Relaxed structures: Fm-3m Al(111) on Fd-3m C(111)

3 cells of Al(111) on 4 of C(111), with [11-2] along [10-1]; the film is strained by +3.3% and +3.3% in the plane and −2.4% along its normal. The learned potential PET-MAD placed the film on the substrate, for up to three pairs of terminations. DFT then relaxed up to 6 Å on each side of the interface, with the rest of the substrate held and the rest of the film rigid, and the same atoms of each slab alone.

The interface (Al18C56H4), relaxed in r2SCAN+rVV10:
78
Lattice="5.0329 0 0 -2.5165 4.3586 0 0 0 40.32" pbc="T T F"
H 1.26 0.726 6.695
H 3.776 0.726 6.695
H 0.002 2.905 6.695
H 2.518 2.905 6.695
C 1.259 0.726 7.795
C 3.775 0.726 7.795
C 0 2.905 7.795
C 2.517 2.905 7.795
C 0.001 1.452 8.279
C 2.517 1.452 8.279
C -1.258 3.631 8.279
C 1.259 3.631 8.279
C 0 1.452 9.821
C 2.517 1.452 9.821
C -1.258 3.632 9.821
C 1.258 3.632 9.821
C 0 0 10.334
C 2.517 0 10.334
C -1.258 2.179 10.334
C 1.259 2.179 10.334
C 0 0 11.871
C 2.517 0 11.871
C -1.258 2.179 11.871
C 1.258 2.179 11.871
C 1.258 0.726 12.385
C 3.775 0.726 12.385
C 0 2.906 12.385
C 2.517 2.906 12.385
C 1.258 0.726 13.926
C 3.775 0.726 13.926
C 0 2.906 13.926
C 2.517 2.906 13.926
C 0 1.453 14.44
C 2.517 1.453 14.44
C -1.258 3.632 14.44
C 1.258 3.632 14.44
C 0 1.453 15.981
C 2.517 1.453 15.981
C -1.258 3.632 15.981
C 1.258 3.632 15.981
C 0 0 16.494
C 2.517 0 16.494
C -1.258 2.179 16.494
C 1.258 2.179 16.494
C 2.52 0.003 18.038
C -1.255 2.184 18.04
C 1.261 2.182 18.039
C -2.517 4.358 18.041
C 1.26 0.728 18.546
C 3.776 0.731 18.548
C 0.004 2.909 18.549
C 2.519 2.906 18.55
C 1.256 0.725 20.11
C 3.772 0.721 20.108
C 0.007 2.908 20.109
C 2.51 2.91 20.111
C -0.014 1.456 20.601
C 2.522 1.46 20.606
C -1.254 3.62 20.608
C 1.256 3.635 20.608
Al 1.27 0.75 22.353
Al -1.234 2.192 22.373
Al 1.266 3.648 22.657
Al 2.958 0.772 24.679
Al 0.417 2.187 24.682
Al -2.059 3.658 24.677
Al -0.41 0.735 26.942
Al 2.107 2.188 26.942
Al -0.41 3.641 26.942
Al 1.268 0.735 29.183
Al -1.249 2.188 29.183
Al 1.268 3.641 29.183
Al 2.95 0.731 31.418
Al 0.433 2.184 31.418
Al -2.083 3.637 31.418
Al -0.404 0.726 33.689
Al 2.112 2.179 33.689
Al -0.404 3.631 33.689

The slab of Fd-3m C(111) alone (C56H4), relaxed in r2SCAN+rVV10:
60
Lattice="5.0329 0 0 -2.5165 4.3586 0 0 0 28" pbc="T T F"
H 1.26 0.726 7.023
H 3.776 0.726 7.023
H 0.002 2.905 7.023
H 2.518 2.905 7.023
C 1.259 0.726 8.123
C 3.775 0.726 8.123
C 0 2.905 8.123
C 2.517 2.905 8.123
C 0.001 1.452 8.607
C 2.517 1.452 8.607
C -1.258 3.631 8.607
C 1.259 3.631 8.607
C 0 1.452 10.149
C 2.517 1.452 10.149
C -1.258 3.632 10.149
C 1.258 3.632 10.149
C 0 0 10.662
C 2.517 0 10.662
C -1.258 2.179 10.662
C 1.259 2.179 10.662
C 0 0 12.199
C 2.517 0 12.199
C -1.258 2.179 12.199
C 1.258 2.179 12.199
C 1.258 0.726 12.713
C 3.775 0.726 12.713
C 0 2.906 12.713
C 2.517 2.906 12.713
C 1.258 0.726 14.254
C 3.775 0.726 14.254
C 0 2.906 14.254
C 2.517 2.906 14.254
C 0 1.453 14.768
C 2.517 1.453 14.768
C -1.258 3.632 14.768
C 1.258 3.632 14.768
C 0 1.453 16.309
C 2.517 1.453 16.309
C -1.258 3.632 16.309
C 1.258 3.632 16.309
C 0 0 16.823
C 2.517 0 16.823
C -1.258 2.179 16.823
C 1.258 2.179 16.823
C 0.006 0.001 18.379
C 2.522 0.002 18.38
C -1.253 2.18 18.379
C 1.264 2.18 18.379
C 1.263 0.728 18.863
C 3.781 0.728 18.861
C 0.005 2.907 18.862
C 2.522 2.906 18.862
C 1.263 0.729 20.552
C 3.779 0.729 20.553
C 0.005 2.908 20.551
C 2.521 2.908 20.551
C 0.005 1.456 20.817
C 2.521 1.456 20.818
C -1.253 3.635 20.817
C 1.262 3.635 20.817

The strained slab of Fm-3m Al(111) alone (Al18), relaxed in r2SCAN+rVV10:
18
Lattice="5.0329 0 0 -2.5165 4.3586 0 0 0 25.6" pbc="T T F"
Al 1.27 0.747 7.116
Al -1.246 2.2 7.116
Al 1.27 3.653 7.116
Al 2.94 0.735 9.408
Al 0.423 2.188 9.408
Al -2.093 3.641 9.408
Al -0.417 0.731 11.68
Al 2.1 2.184 11.68
Al -0.417 3.637 11.68
Al 1.261 0.731 13.921
Al -1.256 2.184 13.921
Al 1.261 3.637 13.921
Al 2.943 0.727 16.155
Al 0.427 2.18 16.155
Al -2.09 3.633 16.155
Al -0.411 0.722 18.427
Al 2.105 2.175 18.427
Al -0.411 3.628 18.427
